Relaxed crystal structures

Mg2Ti3O2N3 (I4/mmm), relaxed in r2SCAN:
{"group": "I4/mmm", "cell": {"a": 2.977, "c": 21.391}, "sites": [["Ti", "2a", 0, 0, 0], ["N", "2b", 0, 0, 0.5], ["N", "4e", 0, 0, 0.1008], ["Mg", "4e", 0, 0, 0.2008], ["O", "4e", 0, 0, 0.2992], ["Ti", "4e", 0, 0, 0.4052]]}

NaTi3O2N2 (R-3m), relaxed in r2SCAN:
{"group": "R-3m", "cell": {"a": 2.996, "c": 30.802}, "sites": [["Na", "3a", 0, 0, 0], ["Ti", "3b", 0, 0, 0.5], ["N", "6c", 0, 0, 0.1264], ["Ti", "6c", 0, 0, 0.2442], ["O", "6c", 0, 0, 0.3848]]}

InTi6O4N4 (P21/m), relaxed in r2SCAN:
{"group": "P2_1/m", "cell": {"a": 5.163, "b": 5.968, "c": 12.036, "beta": 87.44}, "sites": [["In", "2e", 0.2793, 0.25, -0.0571], ["Ti", "2e", 0, 0.25, 0.4965], ["Ti", "2d", 0.5, 0, 0.5], ["N", "2e", 0.3232, 0.25, 0.6029], ["N", "2e", 0.6735, 0.25, 0.3968], ["N", "4f", 0.8204, -0.0003, 0.6036], ["Ti", "2e", 0.6562, 0.25, 0.702], ["Ti", "2e", 0.3608, 0.25, 0.2931], ["Ti", "4f", 0.144, -0.0043, 0.7002], ["O", "2e", -0.0203, 0.25, 0.7905], ["O", "2e", 0.0291, 0.25, 0.2153], ["O", "4f", 0.466, 0.0086, 0.7903]]}

KTi6O4N4 (P21/m), relaxed in r2SCAN:
{"group": "P2_1/m", "cell": {"a": 5.173, "b": 5.973, "c": 11.252, "beta": 89.47}, "sites": [["K", "2e", 0.2994, 0.25, -0.0028], ["Ti", "2e", -0.0016, 0.25, 0.4986], ["Ti", "2d", 0.5, 0, 0.5], ["N", "2e", 0.3309, 0.25, 0.6113], ["N", "2e", 0.669, 0.25, 0.3902], ["N", "4f", 0.8312, 0.0012, 0.6105], ["Ti", "2e", 0.6675, 0.25, 0.7178], ["Ti", "2e", 0.3418, 0.25, 0.2879], ["Ti", "4f", 0.1625, -0.0023, 0.7161], ["O", "2e", -0.0049, 0.25, 0.8086], ["O", "2e", 0.0064, 0.25, 0.1934], ["O", "4f", 0.4943, 0.0008, 0.8097]]}

TlTi6O4N4 (P21/m), relaxed in r2SCAN:
{"group": "P2_1/m", "cell": {"a": 5.171, "b": 5.976, "c": 11.55, "beta": 89.54}, "sites": [["Tl", "2e", 0.2863, 0.25, -0.0022], ["Ti", "2e", -0.0005, 0.25, 0.5002], ["Ti", "2d", 0.5, 0, 0.5], ["N", "2e", 0.3315, 0.25, 0.6079], ["N", "2e", 0.6696, 0.25, 0.3929], ["N", "4f", 0.8318, 0.0006, 0.6075], ["Ti", "2e", 0.6639, 0.25, 0.7117], ["Ti", "2e", 0.3382, 0.25, 0.2927], ["Ti", "4f", 0.1632, -0.0013, 0.7108], ["O", "2e", -0.0036, 0.25, 0.8001], ["O", "2e", 0.0055, 0.25, 0.2008], ["O", "4f", 0.4947, 0.0009, 0.8004]]}

TlTi4V2O4N4 (P21), relaxed in r2SCAN:
{"group": "P2_1", "cell": {"a": 5.143, "b": 5.956, "c": 11.564, "beta": 90.3}, "sites": [["Tl", "2a", 0.219, 0, 0.4987], ["Ti", "2a", 0.1622, 0.498, 0.7909], ["Ti", "2a", 0.1624, 0.9975, 0.7953], ["Ti", "2a", 0.3371, 0.7404, 0.2082], ["Ti", "2a", 0.3379, 0.2425, 0.2075], ["V", "2a", 0.0005, 0.7626, 0.9996], ["V", "2a", 0.4995, 0.9766, 0.0002], ["O", "2a", 0.0058, 0.2455, 0.2976], ["O", "2a", 0.0057, 0.7467, 0.2977], ["O", "2a", 0.4937, 0.9931, 0.7032], ["O", "2a", 0.4954, 0.4928, 0.7029], ["N", "2a", 0.1698, 0.0008, 0.1059], ["N", "2a", 0.1714, 0.5013, 0.105], ["N", "2a", 0.3297, 0.2389, 0.8948], ["N", "2a", 0.3297, 0.7374, 0.8947]]}

TlTi4V2O4N4 (P21/m), no spin, relaxed in r2SCAN:
{"group": "P2_1/m", "cell": {"a": 5.141, "b": 5.932, "c": 11.435, "beta": 89.3}, "sites": [["Tl", "2e", 0.2847, 0.25, -0.0062], ["V", "2e", 0.0003, 0.25, 0.4943], ["V", "2d", 0.5, 0, 0.5], ["N", "2e", 0.3286, 0.25, 0.6042], ["N", "2e", 0.6681, 0.25, 0.397], ["N", "4f", 0.83, 0.0023, 0.6038], ["Ti", "2e", 0.666, 0.25, 0.7075], ["Ti", "2e", 0.3448, 0.25, 0.2959], ["Ti", "4f", 0.1603, -0.0024, 0.706], ["O", "2e", -0.0058, 0.25, 0.7986], ["O", "2e", 0.0096, 0.25, 0.2041], ["O", "4f", 0.4915, 0.0023, 0.7979]]}

TlTi6O4N4 (P-1), relaxed in r2SCAN:
{"group": "P-1", "cell": {"a": 5.17, "b": 5.972, "c": 11.935, "alpha": 83.09, "beta": 77.28, "gamma": 90.01}, "sites": [["Tl", "2i", 0.2865, 0.2499, -0.0009], ["O", "2i", 0.9024, 0.1972, 0.1999], ["O", "2i", 0.9009, 0.6964, 0.2004], ["O", "2i", 0.4026, 0.9462, 0.1988], ["O", "2i", 0.4027, 0.4482, 0.2], ["Ti", "2i", 0.1886, 0.1737, 0.293], ["Ti", "2i", 0.1913, 0.6771, 0.2874], ["Ti", "2i", 0.689, 0.9276, 0.2897], ["Ti", "2i", 0.692, 0.4235, 0.2885], ["N", "2i", 0.4727, 0.1515, 0.3928], ["N", "2i", 0.4703, 0.6502, 0.3922], ["N", "2i", 0.9719, 0.8994, 0.3925], ["N", "2i", 0.9703, 0.402, 0.3927], ["Ti", "2i", 0.7496, 0.124, 0.4998], ["Ti", "2i", 0.7504, 0.6261, 0.4997]]}

Ti4Ge2N3 (P63/mmc), relaxed in r2SCAN:
{"group": "P6_3/mmc", "cell": {"a": 3.015, "c": 27.248}, "sites": [["N", "2a", 0, 0, 0], ["Ti", "4f", "1/3", "2/3", 0.0457], ["N", "4f", "1/3", "2/3", 0.5894], ["Ti", "4e", 0, 0, 0.1316], ["Ge", "4f", "1/3", "2/3", 0.2054]]}

Ti4P2N3 (P63/mmc), relaxed in r2SCAN:
{"group": "P6_3/mmc", "cell": {"a": 3.088, "c": 24.966}, "sites": [["N", "2a", 0, 0, 0], ["Ti", "4f", "1/3", "2/3", 0.0485], ["N", "4f", "1/3", "2/3", 0.596], ["Ti", "4e", 0, 0, 0.1421], ["P", "4f", "1/3", "2/3", 0.2079]]}

Ti4Si2N3 (P63/mmc), relaxed in r2SCAN:
{"group": "P6_3/mmc", "cell": {"a": 2.982, "c": 26.965}, "sites": [["N", "2a", 0, 0, 0], ["Ti", "4f", "1/3", "2/3", 0.0461], ["N", "4f", "1/3", "2/3", 0.5909], ["Ti", "4e", 0, 0, 0.1345], ["Si", "4f", "1/3", "2/3", 0.2071]]}

TlTi6O4N4 (P21/m), relaxed in r2SCAN:
{"group": "P2_1/m", "cell": {"a": 5.162, "b": 5.962, "c": 23.143, "beta": 89.74}, "sites": [["N", "2e", 0.0025, 0.25, 0.0004], ["N", "2b", 0.5, 0, 0], ["Ti", "2e", 0.3315, 0.25, 0.0537], ["Ti", "2e", 0.6671, 0.25, 0.9491], ["Ti", "4f", 0.8321, -0.0016, 0.0528], ["O", "2e", 0.665, 0.25, 0.0976], ["O", "2e", 0.3352, 0.25, 0.9024], ["O", "4f", 0.1643, 0.0005, 0.098], ["Tl", "2e", 0.9522, 0.25, 0.195], ["Tl", "2e", 0.6188, 0.25, 0.804], ["O", "2e", 0.6706, 0.25, 0.2971], ["O", "2e", 0.3298, 0.25, 0.703], ["O", "4f", 0.1707, -0.001, 0.2968], ["Ti", "2e", 0.0046, 0.25, 0.3431], ["Ti", "2e", -0.0029, 0.25, 0.6594], ["Ti", "4f", 0.5037, 0.0017, 0.3414], ["N", "2e", 0.3368, 0.25, 0.3939], ["N", "2e", 0.6654, 0.25, 0.6065], ["N", "4f", 0.8354, -0.0008, 0.3937], ["Ti", "2e", 0.6663, 0.25, 0.4468], ["Ti", "2e", 0.3316, 0.25, 0.5535], ["Ti", "4f", 0.1675, 0.0001, 0.4467], ["N", "2e", -0.0005, 0.25, 0.5], ["N", "2d", 0.5, 0, 0.5]]}

TlTi6O4N4 (Pmmn), relaxed in r2SCAN:
{"group": "Pmmn", "origin": 2, "cell": {"a": 5.971, "b": 23.11, "c": 5.17}, "sites": [["Tl", "2a", 0.25, 0.25, 0.2949], ["Tl", "2b", 0.25, 0.75, 0.2773], ["Ti", "4e", 0.25, 0.0001, -0.0007], ["Ti", "4d", 0, 0, 0.5], ["N", "4e", 0.25, 0.0539, 0.3334], ["N", "4e", 0.25, 0.9465, 0.6678], ["N", "8g", 0.0007, 0.0537, 0.8339], ["Ti", "4e", 0.25, 0.1059, 0.6678], ["Ti", "4e", 0.25, 0.8965, 0.3344], ["Ti", "8g", -0.0011, 0.1056, 0.1672], ["O", "4e", 0.25, 0.1502, 0.0017], ["O", "4e", 0.25, 0.8503, 0.0003], ["O", "8g", 0.0008, 0.1503, 0.5002]]}
